Relaxed structures from a DFT study of Mo(C6H6)2 adsorbed on bare Ru(0001)

They can include metastable forms and reference structures, such as a clean host or a free molecule. Learned potentials proposed many of the starting structures, and made any amorphous part.

A slab (C12H12MoRu64), relaxed in r2SCAN+rVV10 with the first 32 atoms held:
89
Lattice="10.788 0 0 -5.394 9.3427 0 0 0 27" pbc="T T F"
Ru 0 1.557 5
Ru 2.697 1.557 5
Ru 5.394 1.557 5
Ru 8.091 1.557 5
Ru -1.349 3.893 5
Ru 1.349 3.893 5
Ru 4.045 3.893 5
Ru 6.743 3.893 5
Ru -2.697 6.229 5
Ru 0 6.229 5
Ru 2.697 6.229 5
Ru 5.394 6.229 5
Ru -4.045 8.564 5
Ru -1.349 8.564 5
Ru 1.349 8.564 5
Ru 4.045 8.564 5
Ru 1.349 0.779 7.126
Ru 4.045 0.779 7.126
Ru 6.743 0.779 7.126
Ru 9.44 0.779 7.126
Ru 0 3.114 7.126
Ru 2.697 3.114 7.126
Ru 5.394 3.114 7.126
Ru 8.091 3.114 7.126
Ru -1.349 5.45 7.126
Ru 1.349 5.45 7.126
Ru 4.045 5.45 7.126
Ru 6.743 5.45 7.126
Ru -2.697 7.786 7.126
Ru 0 7.786 7.126
Ru 2.697 7.786 7.126
Ru 5.394 7.786 7.126
Ru 8.1 1.549 9.245
Ru 0.019 1.555 9.249
Ru 2.703 1.553 9.247
Ru -1.337 3.893 9.248
Ru 1.374 3.882 9.244
Ru 4.036 3.884 9.243
Ru 6.746 3.893 9.246
Ru -2.689 6.204 9.226
Ru -0.007 6.239 9.236
Ru 2.704 6.23 9.242
Ru 5.418 6.24 9.236
Ru -4.047 8.575 9.24
Ru -1.332 8.572 9.241
Ru 1.358 8.561 9.244
Ru 4.051 8.56 9.244
Ru 5.393 1.556 9.252
Ru 1.359 0.788 11.341
Ru 4.047 0.79 11.339
Ru 6.759 0.773 11.289
Ru 9.43 0.775 11.288
Ru -0.044 3.109 11.285
Ru 5.445 3.114 11.282
Ru 8.096 3.116 11.285
Ru -1.358 5.419 11.28
Ru 6.76 5.417 11.281
Ru 1.31 5.478 11.318
Ru 4.095 5.483 11.32
Ru -2.693 7.804 11.335
Ru 0.036 7.795 11.271
Ru 2.699 7.818 11.292
Ru 5.373 7.793 11.27
Ru 2.704 3.148 11.528
H -2.692 7.075 12.934
C 1.976 4.328 13.159
C 3.429 4.327 13.161
H 1.489 5.385 13.182
H 3.918 5.382 13.182
C -2.696 8.18 13.478
H -0.519 8.244 13.659
H 5.914 8.239 13.654
Mo 2.697 1.21 13.863
H 0.225 3.321 14.016
H 5.178 3.317 14.018
C 1.31 3.388 14.051
C 4.093 3.386 14.053
C -3.931 8.558 14.094
C -1.463 8.56 14.096
C 1.988 2.932 15.191
C 3.414 2.93 15.191
C -3.932 9.261 15.306
C -1.468 9.261 15.311
H 0.523 0.209 15.76
H 4.863 0.209 15.769
C 2.693 0.239 15.927
H 1.435 2.588 16.055
H 3.965 2.584 16.054
H 2.692 0.81 16.846

A slab (C12H12MoRu64), relaxed in r2SCAN+rVV10 with the first 32 atoms held:
89
Lattice="10.788 0 0 -5.394 9.3427 0 0 0 27" pbc="T T F"
Ru 0 1.557 5
Ru 2.697 1.557 5
Ru 5.394 1.557 5
Ru 8.091 1.557 5
Ru -1.349 3.893 5
Ru 1.349 3.893 5
Ru 4.045 3.893 5
Ru 6.743 3.893 5
Ru -2.697 6.229 5
Ru 0 6.229 5
Ru 2.697 6.229 5
Ru 5.394 6.229 5
Ru -4.045 8.564 5
Ru -1.349 8.564 5
Ru 1.349 8.564 5
Ru 4.045 8.564 5
Ru 1.349 0.779 7.126
Ru 4.045 0.779 7.126
Ru 6.743 0.779 7.126
Ru 9.44 0.779 7.126
Ru 0 3.114 7.126
Ru 2.697 3.114 7.126
Ru 5.394 3.114 7.126
Ru 8.091 3.114 7.126
Ru -1.349 5.45 7.126
Ru 1.349 5.45 7.126
Ru 4.045 5.45 7.126
Ru 6.743 5.45 7.126
Ru -2.697 7.786 7.126
Ru 0 7.786 7.126
Ru 2.697 7.786 7.126
Ru 5.394 7.786 7.126
Ru 2.702 1.548 9.245
Ru -0.005 1.562 9.216
Ru 5.406 1.561 9.216
Ru 8.101 1.554 9.248
Ru -1.353 3.893 9.234
Ru -2.689 6.231 9.249
Ru 2.705 6.221 9.24
Ru -4.024 8.551 9.227
Ru 1.362 8.558 9.244
Ru 4.049 8.559 9.249
Ru 1.367 3.865 9.252
Ru 4.028 3.858 9.264
Ru 6.757 3.887 9.259
Ru 0.005 6.226 9.251
Ru 5.405 6.221 9.255
Ru -1.349 8.561 9.255
Ru 1.268 0.702 11.312
Ru 4.138 0.746 11.341
Ru 6.737 0.781 11.288
Ru 9.438 0.769 11.283
Ru -0.028 3.064 11.348
Ru 5.432 3.102 11.278
Ru 8.095 3.081 11.284
Ru -1.338 5.448 11.293
Ru 6.723 5.432 11.318
Ru 1.382 5.476 11.312
Ru 4.076 5.455 11.275
Ru 0.057 7.804 11.277
Ru 2.709 7.792 11.285
Ru 5.353 7.786 11.279
Ru 2.734 3.137 11.533
Ru -2.675 7.723 11.51
C 1.858 4.169 13.191
H 1.527 5.26 13.243
Mo 2.59 0.676 13.337
H -0.217 3.413 13.286
H 6.886 5.696 13.304
H -1.429 5.762 13.289
C -3.42 6.717 13.29
C -1.968 6.754 13.279
C 0.876 3.135 13.409
C 3.227 3.858 13.532
H 3.941 4.687 13.59
C -1.315 7.816 14.019
H -0.229 7.882 13.973
C -4.11 7.726 14.067
H 5.59 7.723 14.058
C 1.128 2.123 14.403
C 3.471 2.733 14.428
H 0.279 1.578 14.798
H 4.472 2.616 14.83
C -3.434 8.513 15.002
C -2.004 8.569 14.973
C 2.383 2.112 15.07
H -1.452 9.148 15.702
H -3.994 9.031 15.769
H 2.521 1.586 16.006

A slab (C12H12MoRu64), relaxed in r2SCAN+rVV10 with the first 32 atoms held:
89
Lattice="10.788 0 0 -5.394 9.3427 0 0 0 27" pbc="T T F"
Ru 0 1.557 5
Ru 2.697 1.557 5
Ru 5.394 1.557 5
Ru 8.091 1.557 5
Ru -1.349 3.893 5
Ru 1.349 3.893 5
Ru 4.045 3.893 5
Ru 6.743 3.893 5
Ru -2.697 6.229 5
Ru 0 6.229 5
Ru 2.697 6.229 5
Ru 5.394 6.229 5
Ru -4.045 8.564 5
Ru -1.349 8.564 5
Ru 1.349 8.564 5
Ru 4.045 8.564 5
Ru 1.349 0.779 7.126
Ru 4.045 0.779 7.126
Ru 6.743 0.779 7.126
Ru 9.44 0.779 7.126
Ru 0 3.114 7.126
Ru 2.697 3.114 7.126
Ru 5.394 3.114 7.126
Ru 8.091 3.114 7.126
Ru -1.349 5.45 7.126
Ru 1.349 5.45 7.126
Ru 4.045 5.45 7.126
Ru 6.743 5.45 7.126
Ru -2.697 7.786 7.126
Ru 0 7.786 7.126
Ru 2.697 7.786 7.126
Ru 5.394 7.786 7.126
Ru 0.007 1.553 9.23
Ru 2.704 1.554 9.249
Ru 8.099 1.553 9.248
Ru -1.34 3.888 9.248
Ru 1.358 3.89 9.249
Ru 0.009 6.223 9.237
Ru -4.038 8.559 9.249
Ru -1.341 8.56 9.238
Ru 1.358 8.56 9.237
Ru 4.054 8.559 9.249
Ru 5.402 1.548 9.252
Ru 4.054 3.888 9.259
Ru 6.753 3.887 9.259
Ru -2.685 6.226 9.252
Ru 2.702 6.226 9.251
Ru 5.402 6.224 9.259
Ru 1.376 0.762 11.319
Ru 4.084 0.769 11.287
Ru 6.711 0.766 11.286
Ru 9.422 0.761 11.321
Ru 0.009 3.139 11.322
Ru 2.742 3.138 11.302
Ru 5.399 3.101 11.298
Ru 8.057 3.133 11.303
Ru -1.353 5.483 11.286
Ru 1.364 5.484 11.287
Ru 4.045 5.451 11.298
Ru 6.757 5.452 11.298
Ru 5.398 7.735 11.302
Ru -2.667 7.757 11.287
Ru 0.003 7.784 11.299
Ru 2.677 7.756 11.288
C 0.026 0.114 13.517
C -1.27 2.261 13.52
C 1.237 2.311 13.521
C 9.538 0.808 13.564
C 1.275 0.858 13.559
C -0.031 3.019 13.565
H 8.571 2.783 13.681
H 2.163 2.869 13.68
H 5.441 8.376 13.678
H 2.2 0.348 13.806
H 8.634 0.261 13.807
H -0.053 4.075 13.808
Mo 0 1.56 15.324
H 8.757 0.101 17.042
H 2.278 0.525 17.038
H -0.244 4.046 17.045
C 0.14 0.143 17.085
C 9.637 0.731 17.083
C 1.293 0.972 17.08
C 9.495 2.144 17.089
C 1.156 2.385 17.088
H 8.509 2.591 17.059
C -0.138 2.969 17.084
H 2.036 3.015 17.057
H 5.639 8.409 17.053

A slab (C12H12MoRu64), relaxed in r2SCAN+rVV10 with the first 32 atoms held:
89
Lattice="10.788 0 0 -5.394 9.3427 0 0 0 27" pbc="T T F"
Ru 0 1.557 5
Ru 2.697 1.557 5
Ru 5.394 1.557 5
Ru 8.091 1.557 5
Ru -1.349 3.893 5
Ru 1.349 3.893 5
Ru 4.045 3.893 5
Ru 6.743 3.893 5
Ru -2.697 6.229 5
Ru 0 6.229 5
Ru 2.697 6.229 5
Ru 5.394 6.229 5
Ru -4.045 8.564 5
Ru -1.349 8.564 5
Ru 1.349 8.564 5
Ru 4.045 8.564 5
Ru 1.349 0.779 7.126
Ru 4.045 0.779 7.126
Ru 6.743 0.779 7.126
Ru 9.44 0.779 7.126
Ru 0 3.114 7.126
Ru 2.697 3.114 7.126
Ru 5.394 3.114 7.126
Ru 8.091 3.114 7.126
Ru -1.349 5.45 7.126
Ru 1.349 5.45 7.126
Ru 4.045 5.45 7.126
Ru 6.743 5.45 7.126
Ru -2.697 7.786 7.126
Ru 0 7.786 7.126
Ru 2.697 7.786 7.126
Ru 5.394 7.786 7.126
Ru 2.708 1.563 9.235
Ru 8.1 1.564 9.249
Ru -1.332 3.887 9.247
Ru 1.361 3.886 9.238
Ru 6.751 3.882 9.248
Ru -2.683 6.205 9.223
Ru -0.003 6.243 9.219
Ru 2.715 6.239 9.232
Ru 5.396 6.231 9.242
Ru -4.038 8.54 9.207
Ru -1.331 8.572 9.248
Ru 1.357 8.567 9.232
Ru 0.021 1.564 9.25
Ru 5.393 1.565 9.263
Ru 4.029 3.876 9.258
Ru 4.053 8.565 9.252
Ru 1.347 0.766 11.295
Ru 4.07 0.811 11.308
Ru 6.75 0.782 11.291
Ru 9.408 0.819 11.283
Ru 5.437 3.135 11.292
Ru 8.08 3.109 11.287
Ru 6.744 5.416 11.298
Ru -1.348 5.471 11.287
Ru 1.341 5.528 11.293
Ru 4.109 5.459 11.3
Ru -2.638 7.79 11.347
Ru 0.032 7.797 11.278
Ru 2.683 7.83 11.302
Ru -0.003 3.075 11.356
Ru 5.394 7.833 11.381
Ru 2.719 3.172 11.536
H -2.669 6.216 12.353
H 4.075 7.058 12.369
C 1.722 4.441 13.105
H 1.554 5.618 13.103
C -3.222 8.618 13.1
C -4.644 8.737 13.093
H -0.398 3.96 13.44
C 3.064 4.077 13.482
H 3.841 4.864 13.459
C 0.629 3.662 13.699
Mo 1.661 1.478 13.8
H -1.363 8.928 14.223
C -2.443 9.01 14.229
H 9.788 0.035 14.274
C -5.316 9.258 14.261
C 3.194 3.121 14.577
H 4.191 2.812 14.869
C 0.798 3.127 15.02
C 0.839 0.068 15.443
C -3.15 9.316 15.427
C 2.126 2.945 15.479
H -0.051 2.96 15.671
H 2.8 0.199 16.329
H 0.346 0.393 16.355
H 2.302 2.53 16.464

A slab (C12H12MoRu64), relaxed in rev-vdW-DF2 with the first 32 atoms held:
89
Lattice="10.8452 0 0 -5.4226 9.3922 0 0 0 27.1431" pbc="T T F"
Ru 0 1.565 5.026
Ru 2.711 1.565 5.026
Ru 5.423 1.565 5.026
Ru 8.134 1.565 5.026
Ru -1.356 3.914 5.026
Ru 1.356 3.914 5.026
Ru 4.066 3.914 5.026
Ru 6.779 3.914 5.026
Ru -2.711 6.262 5.026
Ru 0 6.262 5.026
Ru 2.711 6.262 5.026
Ru 5.423 6.262 5.026
Ru -4.066 8.609 5.026
Ru -1.356 8.609 5.026
Ru 1.356 8.609 5.026
Ru 4.066 8.609 5.026
Ru 1.356 0.783 7.164
Ru 4.066 0.783 7.164
Ru 6.779 0.783 7.164
Ru 9.49 0.783 7.164
Ru 0 3.131 7.164
Ru 2.711 3.131 7.164
Ru 5.423 3.131 7.164
Ru 8.134 3.131 7.164
Ru -1.356 5.479 7.164
Ru 1.356 5.479 7.164
Ru 4.066 5.479 7.164
Ru 6.779 5.479 7.164
Ru -2.711 7.827 7.164
Ru 0 7.827 7.164
Ru 2.711 7.827 7.164
Ru 5.423 7.827 7.164
Ru -0.011 1.571 9.24
Ru 2.713 1.547 9.296
Ru 5.432 1.573 9.267
Ru 8.14 1.564 9.297
Ru -1.351 3.911 9.289
Ru 1.37 3.89 9.294
Ru 4.058 3.881 9.31
Ru 6.787 3.912 9.305
Ru -2.709 6.268 9.297
Ru 0.002 6.261 9.294
Ru 2.719 6.258 9.292
Ru 5.427 6.256 9.301
Ru -4.045 8.599 9.281
Ru -1.358 8.611 9.308
Ru 1.367 8.605 9.293
Ru 4.068 8.61 9.304
Ru 9.487 0.789 11.345
Ru 5.468 3.122 11.348
Ru 8.132 3.097 11.348
Ru -1.34 5.476 11.345
Ru 4.093 5.481 11.334
Ru 0.055 7.843 11.338
Ru 5.382 7.832 11.343
Ru 1.252 0.73 11.38
Ru 4.157 0.752 11.408
Ru 6.764 0.786 11.356
Ru 0.002 3.1 11.398
Ru 1.378 5.506 11.375
Ru 6.75 5.469 11.38
Ru 2.723 7.831 11.354
Ru 2.752 3.13 11.516
Ru -2.677 7.761 11.56
C 1.661 4.117 13.234
H 1.458 5.246 13.312
H 6.923 5.679 13.349
C -3.463 6.727 13.322
Mo 2.542 0.621 13.408
H -1.447 5.815 13.377
C -2.01 6.797 13.371
C 0.522 3.241 13.516
C 3.009 3.736 13.605
H 3.758 4.544 13.663
H -0.373 3.753 13.906
H 5.545 7.706 14.018
C -4.204 7.73 14.069
C -1.405 7.859 14.165
H -0.314 7.947 14.163
C 0.866 2.018 14.295
C 3.199 2.634 14.547
H 0.009 1.432 14.64
C 2.051 2.017 15.095
H 4.16 2.563 15.062
C -3.585 8.509 15.059
C -2.153 8.579 15.109
H -4.199 8.999 15.813
H -1.647 9.163 15.879
H 2.111 1.494 16.051

A slab (C12H12MoRu64), relaxed in vdW-DF2 with the first 32 atoms held:
89
Lattice="11.1785 0 0 -5.5893 9.6809 0 0 0 27.9774" pbc="T T F"
Ru 0 1.613 5.181
Ru 2.795 1.613 5.181
Ru 5.589 1.613 5.181
Ru 8.384 1.613 5.181
Ru -1.398 4.034 5.181
Ru 1.398 4.034 5.181
Ru 4.191 4.034 5.181
Ru 6.987 4.034 5.181
Ru -2.795 6.455 5.181
Ru 0 6.455 5.181
Ru 2.795 6.455 5.181
Ru 5.589 6.455 5.181
Ru -4.191 8.874 5.181
Ru -1.398 8.874 5.181
Ru 1.398 8.874 5.181
Ru 4.191 8.874 5.181
Ru 1.398 0.807 7.384
Ru 4.191 0.807 7.384
Ru 6.987 0.807 7.384
Ru 9.782 0.807 7.384
Ru 0 3.227 7.384
Ru 2.795 3.227 7.384
Ru 5.589 3.227 7.384
Ru 8.384 3.227 7.384
Ru -1.398 5.647 7.384
Ru 1.398 5.647 7.384
Ru 4.191 5.647 7.384
Ru 6.987 5.647 7.384
Ru -2.795 8.068 7.384
Ru 0 8.068 7.384
Ru 2.795 8.068 7.384
Ru 5.589 8.068 7.384
Ru 0.008 1.62 9.566
Ru 2.802 1.61 9.577
Ru 5.589 1.623 9.569
Ru 8.391 1.61 9.577
Ru -1.394 4.032 9.595
Ru 1.396 4.024 9.566
Ru 4.206 4.024 9.566
Ru 6.998 4.034 9.595
Ru -2.789 6.444 9.595
Ru 0.007 6.45 9.576
Ru 2.798 6.447 9.578
Ru 5.595 6.451 9.574
Ru -4.177 8.867 9.567
Ru -1.405 8.87 9.569
Ru 1.4 8.873 9.578
Ru 4.2 8.875 9.578
Ru 6.985 0.802 11.706
Ru 9.781 0.803 11.709
Ru 0.002 3.226 11.715
Ru 5.599 3.233 11.712
Ru 8.387 3.204 11.703
Ru 1.4 5.65 11.709
Ru -1.376 5.656 11.703
Ru 4.192 5.653 11.705
Ru 6.971 5.656 11.706
Ru -2.795 8.055 11.713
Ru 0.003 8.071 11.706
Ru 2.798 8.066 11.699
Ru 5.584 8.066 11.705
Ru 1.277 0.732 11.787
Ru 4.31 0.739 11.786
Ru 2.799 3.369 11.786
Mo 2.786 1.622 13.527
H 9.206 2.541 15.298
H 6.771 2.943 15.267
C 8.831 3.557 15.328
C 7.451 3.785 15.312
H -0.391 4.474 15.319
C -1.46 4.642 15.341
C 6.955 5.096 15.308
H 5.888 5.279 15.264
C -1.953 5.951 15.337
C -3.336 6.177 15.321
H -1.261 6.785 15.314
H -3.725 7.188 15.284
C 3.194 0.292 15.741
C 1.811 0.586 15.721
H 5.198 1.111 15.742
C 4.142 1.341 15.745
C 1.376 1.931 15.709
H 0.319 2.153 15.676
C 3.705 2.687 15.733
C 2.322 2.983 15.714
H 4.425 3.491 15.72
H 1.994 4.012 15.685
H -2.058 8.947 15.735
H -4.506 9.467 15.699

A slab (C12H12MoRu64), relaxed in rev-vdW-DF2 with the first 32 atoms held:
89
Lattice="10.8452 0 0 -5.4226 9.3922 0 0 0 27.1431" pbc="T T F"
Ru 0 1.565 5.026
Ru 2.711 1.565 5.026
Ru 5.423 1.565 5.026
Ru 8.134 1.565 5.026
Ru -1.356 3.914 5.026
Ru 1.356 3.914 5.026
Ru 4.066 3.914 5.026
Ru 6.779 3.914 5.026
Ru -2.711 6.262 5.026
Ru 0 6.262 5.026
Ru 2.711 6.262 5.026
Ru 5.423 6.262 5.026
Ru -4.066 8.609 5.026
Ru -1.356 8.609 5.026
Ru 1.356 8.609 5.026
Ru 4.066 8.609 5.026
Ru 1.356 0.783 7.164
Ru 4.066 0.783 7.164
Ru 6.779 0.783 7.164
Ru 9.49 0.783 7.164
Ru 0 3.131 7.164
Ru 2.711 3.131 7.164
Ru 5.423 3.131 7.164
Ru 8.134 3.131 7.164
Ru -1.356 5.479 7.164
Ru 1.356 5.479 7.164
Ru 4.066 5.479 7.164
Ru 6.779 5.479 7.164
Ru -2.711 7.827 7.164
Ru 0 7.827 7.164
Ru 2.711 7.827 7.164
Ru 5.423 7.827 7.164
Ru 0.019 1.573 9.298
Ru 2.722 1.573 9.284
Ru 5.419 1.573 9.31
Ru 8.142 1.573 9.296
Ru -1.341 3.908 9.295
Ru 1.367 3.907 9.289
Ru 4.048 3.897 9.308
Ru 6.786 3.904 9.296
Ru -2.697 6.239 9.271
Ru -0.005 6.275 9.268
Ru 2.728 6.271 9.28
Ru 5.423 6.262 9.288
Ru -4.061 8.585 9.255
Ru -1.34 8.618 9.296
Ru 1.362 8.613 9.281
Ru 4.073 8.612 9.297
Ru 9.455 0.822 11.344
Ru 8.121 3.125 11.349
Ru -1.356 5.501 11.349
Ru 0.03 7.838 11.341
Ru 1.355 0.768 11.353
Ru 4.092 0.817 11.369
Ru 6.783 0.787 11.353
Ru -0.006 3.088 11.422
Ru 5.463 3.15 11.355
Ru 6.776 5.447 11.359
Ru 4.13 5.492 11.357
Ru 1.348 5.558 11.352
Ru -2.656 7.835 11.405
Ru 2.696 7.868 11.363
Ru 5.421 7.871 11.432
Ru 2.729 3.183 11.604
H -2.687 6.249 12.423
H 4.093 7.09 12.438
C -4.682 8.787 13.146
C 1.722 4.463 13.173
H 1.565 5.646 13.183
C -3.254 8.678 13.158
H -0.421 4.004 13.462
C 3.055 4.079 13.576
H 3.853 4.854 13.556
C 0.606 3.682 13.735
Mo 1.636 1.491 13.866
H 9.814 0.027 14.319
H -1.394 9.005 14.297
C -2.483 9.076 14.297
C -5.367 9.304 14.312
C 3.15 3.118 14.675
H 4.146 2.801 14.994
C 0.737 3.141 15.064
C 0.81 0.073 15.504
C -3.201 9.378 15.495
C 2.057 2.955 15.56
H -0.137 2.98 15.698
H 2.775 0.216 16.407
H 0.306 0.395 16.418
H 2.208 2.549 16.561

A slab (C12H12MoRu64), relaxed in vdW-DF2 with the first 32 atoms held:
89
Lattice="11.1785 0 0 -5.5893 9.6809 0 0 0 27.9774" pbc="T T F"
Ru 0 1.613 5.181
Ru 2.795 1.613 5.181
Ru 5.589 1.613 5.181
Ru 8.384 1.613 5.181
Ru -1.398 4.034 5.181
Ru 1.398 4.034 5.181
Ru 4.191 4.034 5.181
Ru 6.987 4.034 5.181
Ru -2.795 6.455 5.181
Ru 0 6.455 5.181
Ru 2.795 6.455 5.181
Ru 5.589 6.455 5.181
Ru -4.191 8.874 5.181
Ru -1.398 8.874 5.181
Ru 1.398 8.874 5.181
Ru 4.191 8.874 5.181
Ru 1.398 0.807 7.384
Ru 4.191 0.807 7.384
Ru 6.987 0.807 7.384
Ru 9.782 0.807 7.384
Ru 0 3.227 7.384
Ru 2.795 3.227 7.384
Ru 5.589 3.227 7.384
Ru 8.384 3.227 7.384
Ru -1.398 5.647 7.384
Ru 1.398 5.647 7.384
Ru 4.191 5.647 7.384
Ru 6.987 5.647 7.384
Ru -2.795 8.068 7.384
Ru 0 8.068 7.384
Ru 2.795 8.068 7.384
Ru 5.589 8.068 7.384
Ru -2.781 6.426 9.546
Ru -4.187 8.855 9.547
Ru 0.016 1.609 9.568
Ru 2.807 1.628 9.579
Ru 5.574 1.615 9.595
Ru 8.387 1.618 9.576
Ru -1.393 4.031 9.579
Ru 1.42 4.019 9.577
Ru 4.166 4.013 9.593
Ru 6.991 4.021 9.575
Ru 0.003 6.465 9.573
Ru 2.806 6.455 9.569
Ru 5.591 6.466 9.572
Ru -1.38 8.881 9.577
Ru 1.404 8.878 9.565
Ru 4.195 8.869 9.574
Ru 1.418 0.832 11.702
Ru 6.997 0.803 11.693
Ru 9.732 0.844 11.679
Ru -0.031 3.21 11.695
Ru 5.617 3.239 11.688
Ru 8.378 3.219 11.691
Ru -1.36 5.63 11.705
Ru 6.965 5.59 11.703
Ru 1.357 5.669 11.688
Ru 4.274 5.672 11.687
Ru 0.042 8.082 11.685
Ru 2.767 8.101 11.716
Ru 4.196 0.822 11.754
Ru -2.744 8.058 11.758
Ru 5.607 8.141 11.808
Ru 2.781 3.311 12.138
H -2.767 6.34 12.699
H 4.196 7.319 12.759
C -3.328 8.657 13.646
C -4.734 8.933 13.598
H 1.77 5.589 13.76
C 2.042 4.528 13.936
H 4.183 5.012 13.954
C 3.446 4.216 14.075
Mo 2.034 1.269 14.295
H 0.027 3.997 14.608
H 10.347 0.09 14.743
C 1.081 3.773 14.72
C -2.559 8.891 14.826
C -5.37 9.509 14.757
H -1.498 8.682 14.854
C 3.821 3.153 14.993
H 4.866 2.877 15.063
C 1.512 2.986 15.808
C 2.915 2.697 15.96
C -3.248 9.297 16.01
C -4.63 9.595 15.973
H 0.805 2.688 16.57
H 3.268 2.143 16.819
H 0.473 0.284 16.868
H -2.697 9.432 16.932
